Relaxed surfaces of Pt5PSn (P4/mmm)

Miller indices refer to the conventional cell with roughly a = 4.0 Å, c = 7.0 Å. A slab's termination, or an adsorbate's site, needn't be the most stable one. Unless it was free, the lattice is the bulk crystal's, which may come from another functional.

A (001) slab (2 P, 10 Pt and 2 Sn atoms), relaxed in RPBE:
14
Lattice="5.6705 0 0 0 5.6705 0 0 0 21.499" pbc="T T F"
P 0 0 7.561
Pt 1.457 1.457 8.669
Pt 4.214 1.457 8.669
Pt 1.457 4.214 8.669
Pt 4.214 4.214 8.669
Sn 2.835 0 10.749
Sn 0 2.835 10.749
Pt 2.835 2.835 10.73
Pt 0 0 10.769
Pt 1.379 1.379 12.83
Pt 4.292 1.379 12.83
Pt 1.379 4.292 12.83
Pt 4.292 4.292 12.83
P 2.835 2.835 13.938

A (001) slab with O added as an adsorbate (1 O, 2 P, 10 Pt and 2 Sn atoms), relaxed in RPBE with the first 9 atoms held:
15
Lattice="5.6705 0 0 0 5.6705 0 0 0 21.499" pbc="T T F"
P 0 0 6.311
Pt 1.457 1.457 7.419
Pt 4.214 1.457 7.419
Pt 1.457 4.214 7.419
Pt 4.214 4.214 7.419
Pt 0 0 9.519
Sn 2.835 0 9.499
Sn 0 2.835 9.499
Pt 2.835 2.835 9.48
Pt 1.392 1.392 11.577
Pt 4.279 1.392 11.577
Pt 1.392 4.279 11.577
Pt 4.279 4.279 11.577
P 2.836 2.835 12.765
O 2.833 2.835 14.265

A (001) slab with OH added as an adsorbate (1 H, 1 O, 2 P, 10 Pt and 2 Sn atoms), relaxed in RPBE with the first 9 atoms held:
16
Lattice="5.6705 0 0 0 5.6705 0 0 0 21.499" pbc="T T F"
P 0 0 6.311
Pt 1.457 1.457 7.419
Pt 4.214 1.457 7.419
Pt 1.457 4.214 7.419
Pt 4.214 4.214 7.419
Pt 0 0 9.519
Sn 2.835 0 9.499
Sn 0 2.835 9.499
Pt 2.835 2.835 9.48
Pt 1.379 1.379 11.615
Pt 4.297 1.379 11.606
Pt 1.379 4.297 11.606
Pt 4.297 4.298 11.626
P 2.839 2.839 12.674
O 2.867 2.867 14.323
H 2.229 2.225 14.685
